Relaxed structures from a DFT study of Ni(cyclo[C(CHCH3)CHCHCHCH])(EtCp) adsorbed on Si-terminated NiSi2(111)

They can include metastable forms and reference structures, such as a clean host or a free molecule. Learned potentials proposed many of the starting structures, and made any amorphous part.

A slab (C14H17Ni49Si96), relaxed in rev-vdW-DF2 with the first 72 atoms held:
176
Lattice="13.3188 0 0 -6.6594 11.5344 0 0 0 30" pbc="T T F"
Si 2.22 0 6
Si 8.879 0 6
Si -1.11 1.922 6
Si 5.549 1.922 6
Si 2.22 3.845 6
Si 8.879 3.845 6
Si -1.11 5.767 6
Si 5.55 5.767 6
Si -4.44 7.69 6
Si 2.22 7.69 6
Si -1.11 9.612 6
Si 5.55 9.612 6
Ni 4.44 0 6.785
Ni 11.099 0 6.785
Ni 1.11 1.922 6.785
Ni 7.769 1.922 6.785
Ni -2.22 3.845 6.785
Ni 4.44 3.845 6.785
Ni 1.11 5.767 6.785
Ni 7.769 5.767 6.785
Ni -2.22 7.69 6.785
Ni 4.44 7.69 6.785
Ni -5.549 9.612 6.785
Ni 1.11 9.612 6.785
Si 0 0 7.57
Si 6.659 0 7.57
Si 3.33 1.922 7.57
Si 9.989 1.922 7.57
Si 0 3.845 7.57
Si 6.659 3.845 7.57
Si -3.33 5.767 7.57
Si 3.33 5.767 7.57
Si 0 7.69 7.57
Si 6.659 7.69 7.57
Si -3.33 9.612 7.57
Si 3.33 9.612 7.57
Si 4.44 0 9.139
Si 11.099 0 9.139
Si 1.11 1.922 9.139
Si 7.769 1.922 9.139
Si -2.22 3.845 9.139
Si 4.44 3.845 9.139
Si 1.11 5.767 9.139
Si 7.769 5.767 9.139
Si -2.22 7.69 9.139
Si 4.44 7.69 9.139
Si -5.549 9.612 9.139
Si 1.11 9.612 9.139
Ni 0 0 9.924
Ni 6.659 0 9.924
Ni 3.33 1.922 9.924
Ni 9.989 1.922 9.924
Ni 0 3.845 9.924
Ni 6.659 3.845 9.924
Ni -3.33 5.767 9.924
Ni 3.33 5.767 9.924
Ni 0 7.69 9.924
Ni 6.659 7.69 9.924
Ni -3.33 9.612 9.924
Ni 3.33 9.612 9.924
Si 2.22 0 10.709
Si 8.879 0 10.709
Si -1.11 1.922 10.709
Si 5.549 1.922 10.709
Si 2.22 3.845 10.709
Si 8.879 3.845 10.709
Si -1.11 5.767 10.709
Si 5.55 5.767 10.709
Si -4.44 7.69 10.709
Si 2.22 7.69 10.709
Si -1.11 9.612 10.709
Si 5.55 9.612 10.709
Si 6.674 0.005 12.285
Si 13.312 0.009 12.273
Si 3.332 1.935 12.272
Si 9.995 1.93 12.286
Si 0.005 3.857 12.274
Si 6.672 3.854 12.271
Si -3.319 5.779 12.272
Si 3.335 5.782 12.285
Si 0.01 7.696 12.286
Si 6.667 7.702 12.276
Si -3.321 9.62 12.283
Si 3.332 9.621 12.289
Ni 2.208 0.013 13.045
Ni 5.555 1.935 13.049
Ni 8.885 0.004 13.073
Ni -1.101 1.934 13.068
Ni 2.22 3.852 13.062
Ni 8.888 3.863 13.061
Ni -1.107 5.769 13.065
Ni 5.566 5.773 13.056
Ni -4.432 7.696 13.065
Ni 2.222 7.701 13.079
Ni -1.092 9.616 13.069
Ni 5.555 9.617 13.07
Si 4.436 0.006 13.794
Si 7.776 1.929 13.832
Si 4.442 3.851 13.837
Si 4.443 7.692 13.844
Si -5.549 9.615 13.85
Si 11.104 0.002 13.855
Si 1.11 1.93 13.859
Si -2.216 3.849 13.861
Si 1.11 5.776 13.858
Si 7.779 5.773 13.855
Si -2.209 7.691 13.857
Si 1.123 9.619 13.892
Si 2.193 0.014 15.414
Si -1.113 1.93 15.45
Si 5.545 1.933 15.43
Si 2.221 3.847 15.438
Si 8.891 3.857 15.438
Si 5.57 5.766 15.428
Si -4.43 7.697 15.443
Si 8.887 0.002 15.509
Si -1.107 5.767 15.456
Si 2.21 7.71 15.501
Si -1.086 9.604 15.468
Si 5.531 9.61 15.477
Ni 4.404 0.005 16.057
Ni 11.107 0.009 16.148
Ni 7.769 1.946 16.118
Ni 4.449 3.841 16.145
Ni 4.441 7.671 16.13
Ni 1.11 1.937 16.176
Ni -2.219 3.846 16.177
Ni 1.106 5.77 16.16
Ni 7.784 5.778 16.171
Ni -2.203 7.69 16.162
Ni 1.121 9.632 16.194
Ni 7.764 9.616 16.159
Si 3.351 5.749 16.841
Si -3.329 9.633 16.842
Si 0.005 0.008 16.884
Si 6.611 0.046 16.872
Si 3.349 1.904 16.892
Si 9.978 1.924 16.906
Si 6.669 3.846 16.884
Si 0.004 3.865 16.907
Si -3.311 5.781 16.899
Si 6.651 7.69 16.898
Si 0.027 7.697 17.019
Si 3.362 9.608 17.057
H -1.098 9.383 18.511
C -0.169 11.519 18.809
H 2.442 6.737 18.882
Ni 0.429 8.675 19.015
C 3.638 9.483 19.019
H 4.507 8.801 19.067
H 0.907 11.495 19.053
C -0.939 10.288 19.182
H 4.939 11.224 19.21
H -2.887 8.011 19.308
H 9.898 0.053 19.516
C 5.776 1.079 19.494
H 6.107 2.117 19.49
C 1.995 7.487 19.531
C 2.487 8.834 19.718
C 4.02 10.821 19.655
H -4.076 10.168 19.94
C -2.02 10.665 19.97
C 4.7 0.561 20.159
C -3.024 8.324 20.355
C 0.929 7.23 20.467
C -3.163 9.839 20.476
H 0.405 6.286 20.59
H 3.972 1.131 20.738
H -3.93 7.827 20.73
C 1.645 9.415 20.701
H 4.185 10.695 20.738
H -2.164 7.949 20.927
H 1.685 10.444 21.05
C 0.705 8.432 21.169
H -3.341 10.12 21.53
H -0.062 8.611 21.919

A slab (C14H17Ni49Si96), relaxed in rev-vdW-DF2 with the first 72 atoms held:
176
Lattice="13.3188 0 0 -6.6594 11.5344 0 0 0 30" pbc="T T F"
Si 2.22 0 6
Si 8.879 0 6
Si -1.11 1.922 6
Si 5.549 1.922 6
Si 2.22 3.845 6
Si 8.879 3.845 6
Si -1.11 5.767 6
Si 5.55 5.767 6
Si -4.44 7.69 6
Si 2.22 7.69 6
Si -1.11 9.612 6
Si 5.55 9.612 6
Ni 4.44 0 6.785
Ni 11.099 0 6.785
Ni 1.11 1.922 6.785
Ni 7.769 1.922 6.785
Ni -2.22 3.845 6.785
Ni 4.44 3.845 6.785
Ni 1.11 5.767 6.785
Ni 7.769 5.767 6.785
Ni -2.22 7.69 6.785
Ni 4.44 7.69 6.785
Ni -5.549 9.612 6.785
Ni 1.11 9.612 6.785
Si 0 0 7.57
Si 6.659 0 7.57
Si 3.33 1.922 7.57
Si 9.989 1.922 7.57
Si 0 3.845 7.57
Si 6.659 3.845 7.57
Si -3.33 5.767 7.57
Si 3.33 5.767 7.57
Si 0 7.69 7.57
Si 6.659 7.69 7.57
Si -3.33 9.612 7.57
Si 3.33 9.612 7.57
Si 4.44 0 9.139
Si 11.099 0 9.139
Si 1.11 1.922 9.139
Si 7.769 1.922 9.139
Si -2.22 3.845 9.139
Si 4.44 3.845 9.139
Si 1.11 5.767 9.139
Si 7.769 5.767 9.139
Si -2.22 7.69 9.139
Si 4.44 7.69 9.139
Si -5.549 9.612 9.139
Si 1.11 9.612 9.139
Ni 0 0 9.924
Ni 6.659 0 9.924
Ni 3.33 1.922 9.924
Ni 9.989 1.922 9.924
Ni 0 3.845 9.924
Ni 6.659 3.845 9.924
Ni -3.33 5.767 9.924
Ni 3.33 5.767 9.924
Ni 0 7.69 9.924
Ni 6.659 7.69 9.924
Ni -3.33 9.612 9.924
Ni 3.33 9.612 9.924
Si 2.22 0 10.709
Si 8.879 0 10.709
Si -1.11 1.922 10.709
Si 5.549 1.922 10.709
Si 2.22 3.845 10.709
Si 8.879 3.845 10.709
Si -1.11 5.767 10.709
Si 5.55 5.767 10.709
Si -4.44 7.69 10.709
Si 2.22 7.69 10.709
Si -1.11 9.612 10.709
Si 5.55 9.612 10.709
Si 0.005 0.011 12.284
Si 6.661 0.011 12.273
Si 3.337 1.936 12.278
Si 9.998 1.929 12.277
Si 0.006 3.855 12.277
Si 6.665 3.853 12.276
Si -3.322 5.772 12.277
Si 3.335 5.778 12.279
Si -0.002 7.699 12.271
Si 6.665 7.701 12.285
Si -3.324 9.624 12.279
Si 3.333 9.622 12.282
Ni 2.227 0.014 13.056
Ni 8.877 0.009 13.064
Ni -1.105 1.936 13.068
Ni 5.557 1.93 13.069
Ni 8.885 3.845 13.064
Ni 2.223 3.857 13.068
Ni -1.106 5.775 13.07
Ni 5.556 5.77 13.066
Ni -4.43 7.694 13.056
Ni 2.21 7.697 13.059
Ni -1.104 9.621 13.065
Ni 5.551 9.623 13.069
Si 11.102 0.009 13.848
Si 7.776 5.769 13.838
Si 4.436 7.693 13.826
Si -5.545 9.62 13.829
Si 4.438 0.005 13.855
Si 1.113 1.927 13.851
Si 7.771 1.926 13.859
Si -2.218 3.848 13.86
Si 4.441 3.847 13.857
Si 1.109 5.771 13.859
Si -2.218 7.694 13.855
Si 1.107 9.617 13.853
Si 8.883 0.007 15.44
Si 5.556 1.936 15.45
Si 8.888 3.842 15.445
Si 2.224 3.856 15.45
Si -4.421 7.695 15.446
Si 2.212 7.696 15.435
Si -1.115 9.621 15.444
Si 2.227 0.006 15.454
Si -1.102 1.934 15.467
Si -1.107 5.772 15.452
Si 5.554 5.767 15.458
Si 5.558 9.626 15.494
Ni 11.102 0.014 16.144
Ni 1.118 1.929 16.146
Ni 7.786 5.762 16.129
Ni 4.426 7.693 16.107
Ni -5.535 9.618 16.103
Ni 4.447 0.01 16.165
Ni 7.775 1.926 16.172
Ni -2.217 3.855 16.173
Ni 4.443 3.851 16.17
Ni 1.112 5.773 16.172
Ni -2.209 7.697 16.167
Ni 1.104 9.621 16.162
Si 6.658 0.007 16.892
Si 3.329 1.93 16.89
Si 9.998 1.92 16.904
Si 0.006 3.844 16.908
Si 6.669 3.863 16.914
Si 3.339 5.789 16.904
Si 9.981 5.776 16.904
Si 0.001 7.698 16.896
Si 6.669 7.681 16.892
Si -3.348 9.618 16.906
Si 3.33 9.62 16.877
Si 0.013 0.013 16.984
C 6.502 7.727 18.88
H 4.758 9.207 19.049
C 6.586 11.487 18.992
H 12.198 0.235 19.189
H 5.978 6.805 19.172
C 5.821 9.016 19.207
C 6.797 10.061 19.295
H 1.942 0.713 19.378
H 0.68 1.95 19.411
C 7.8 7.994 19.573
C -5.272 9.391 19.592
C 0.899 0.907 19.676
H 8.555 7.233 19.775
H -4.324 9.875 19.817
H 3.614 7.562 20.292
H 0.831 0.8 20.773
H 1.988 7.994 20.849
Ni 6.682 9.011 21.051
C 3.024 7.837 21.178
H 3.46 9.964 21.177
H 3.03 6.979 21.866
C 3.57 9.097 21.851
C 5 9.01 22.3
H 5.447 6.806 22.351
C 5.776 7.828 22.518
H 5.525 11.183 22.587
H 2.952 9.336 22.736
C 5.831 10.141 22.656
C 7.078 8.233 22.953
C 7.095 9.664 23.067
H 7.909 7.568 23.172
H -5.372 10.268 23.37

A slab (C14H17Ni49Si96), relaxed in rev-vdW-DF2 with the first 72 atoms held:
176
Lattice="13.3188 0 0 -6.6594 11.5344 0 0 0 30" pbc="T T F"
Si 2.22 0 6
Si 8.879 0 6
Si -1.11 1.922 6
Si 5.549 1.922 6
Si 2.22 3.845 6
Si 8.879 3.845 6
Si -1.11 5.767 6
Si 5.55 5.767 6
Si -4.44 7.69 6
Si 2.22 7.69 6
Si -1.11 9.612 6
Si 5.55 9.612 6
Ni 4.44 0 6.785
Ni 11.099 0 6.785
Ni 1.11 1.922 6.785
Ni 7.769 1.922 6.785
Ni -2.22 3.845 6.785
Ni 4.44 3.845 6.785
Ni 1.11 5.767 6.785
Ni 7.769 5.767 6.785
Ni -2.22 7.69 6.785
Ni 4.44 7.69 6.785
Ni -5.549 9.612 6.785
Ni 1.11 9.612 6.785
Si 0 0 7.57
Si 6.659 0 7.57
Si 3.33 1.922 7.57
Si 9.989 1.922 7.57
Si 0 3.845 7.57
Si 6.659 3.845 7.57
Si -3.33 5.767 7.57
Si 3.33 5.767 7.57
Si 0 7.69 7.57
Si 6.659 7.69 7.57
Si -3.33 9.612 7.57
Si 3.33 9.612 7.57
Si 4.44 0 9.139
Si 11.099 0 9.139
Si 1.11 1.922 9.139
Si 7.769 1.922 9.139
Si -2.22 3.845 9.139
Si 4.44 3.845 9.139
Si 1.11 5.767 9.139
Si 7.769 5.767 9.139
Si -2.22 7.69 9.139
Si 4.44 7.69 9.139
Si -5.549 9.612 9.139
Si 1.11 9.612 9.139
Ni 0 0 9.924
Ni 6.659 0 9.924
Ni 3.33 1.922 9.924
Ni 9.989 1.922 9.924
Ni 0 3.845 9.924
Ni 6.659 3.845 9.924
Ni -3.33 5.767 9.924
Ni 3.33 5.767 9.924
Ni 0 7.69 9.924
Ni 6.659 7.69 9.924
Ni -3.33 9.612 9.924
Ni 3.33 9.612 9.924
Si 2.22 0 10.709
Si 8.879 0 10.709
Si -1.11 1.922 10.709
Si 5.549 1.922 10.709
Si 2.22 3.845 10.709
Si 8.879 3.845 10.709
Si -1.11 5.767 10.709
Si 5.55 5.767 10.709
Si -4.44 7.69 10.709
Si 2.22 7.69 10.709
Si -1.11 9.612 10.709
Si 5.55 9.612 10.709
Si 0.004 0.009 12.288
Si 6.659 0.011 12.274
Si 3.337 1.942 12.276
Si 9.996 1.929 12.279
Si 0.011 3.859 12.275
Si 6.665 3.856 12.278
Si -3.321 5.771 12.272
Si 3.337 5.782 12.283
Si 0.004 7.699 12.279
Si 6.664 7.695 12.286
Si -3.328 9.624 12.277
Si 3.335 9.618 12.288
Ni 2.228 0.019 13.054
Ni 8.875 0.007 13.053
Ni -1.099 1.938 13.053
Ni 5.555 1.933 13.065
Ni 2.226 3.858 13.069
Ni 8.886 3.851 13.059
Ni -1.107 5.772 13.066
Ni 5.555 5.774 13.072
Ni -4.428 7.689 13.052
Ni 2.22 7.697 13.072
Ni -1.112 9.621 13.06
Ni 5.555 9.611 13.069
Si 11.101 0.006 13.821
Si 7.775 5.768 13.843
Si -5.54 9.617 13.82
Si 1.107 9.619 13.843
Si 4.44 0.01 13.855
Si 1.114 1.933 13.851
Si 7.773 1.925 13.854
Si -2.215 3.844 13.86
Si 4.442 3.851 13.864
Si 1.11 5.772 13.863
Si -2.217 7.691 13.852
Si 4.439 7.694 13.863
Si -1.109 1.938 15.446
Si 5.553 1.944 15.444
Si 8.89 3.839 15.439
Si -1.102 5.772 15.446
Si -4.432 7.689 15.441
Si -1.129 9.624 15.437
Si 2.229 0.024 15.451
Si 8.876 0.004 15.45
Si 2.227 3.866 15.453
Si 5.549 5.786 15.475
Si 2.222 7.707 15.481
Si 5.56 9.616 15.504
Ni 11.091 0.017 16.082
Ni 1.114 1.943 16.147
Ni 7.783 5.756 16.133
Ni -5.514 9.626 16.086
Ni 1.082 9.625 16.133
Ni 4.443 0.025 16.167
Ni 7.773 1.931 16.165
Ni -2.213 3.851 16.173
Ni 4.44 3.854 16.176
Ni 1.109 5.777 16.175
Ni -2.214 7.692 16.163
Ni 4.437 7.712 16.156
Si -0.003 0.016 16.933
Si 6.655 0.009 16.875
Si 3.321 1.938 16.904
Si 10.008 1.898 16.902
Si 0.007 3.85 16.903
Si 6.668 3.853 16.901
Si -3.327 5.766 16.882
Si 3.34 5.8 16.928
Si -0.001 7.706 16.897
Si -3.336 9.624 16.89
Si 6.717 7.679 16.966
Si 3.284 9.651 16.997
H 5.785 9.338 18.133
C 6.64 11.309 18.94
C 3.285 9.683 18.998
C 5.783 10.096 18.985
Ni 6.541 8.197 19.137
H 7.866 5.747 19.231
H 3.468 8.622 19.244
H -5.613 11.263 19.201
C 4.482 10.498 19.314
H 1.718 11.182 19.297
H -3.391 7.557 19.448
H 1.147 9.506 19.375
C 12.465 0.827 19.516
C 1.986 10.166 19.631
C 11.184 0.35 19.693
H -0.507 1.84 19.718
C 7.394 6.499 19.86
H 10.331 0.934 20.038
H 5.253 5.773 19.962
H -3.831 9.985 20.013
C 6.007 6.494 20.273
C -3.762 7.853 20.445
C 8.082 7.586 20.513
C -3.36 9.297 20.733
H -2.27 9.422 20.65
H 2.086 10.19 20.73
C 5.819 7.621 21.094
H -3.249 7.183 21.162
C 7.089 8.301 21.226
H 4.879 7.956 21.526
H -3.658 9.61 21.745
H 7.241 9.228 21.775
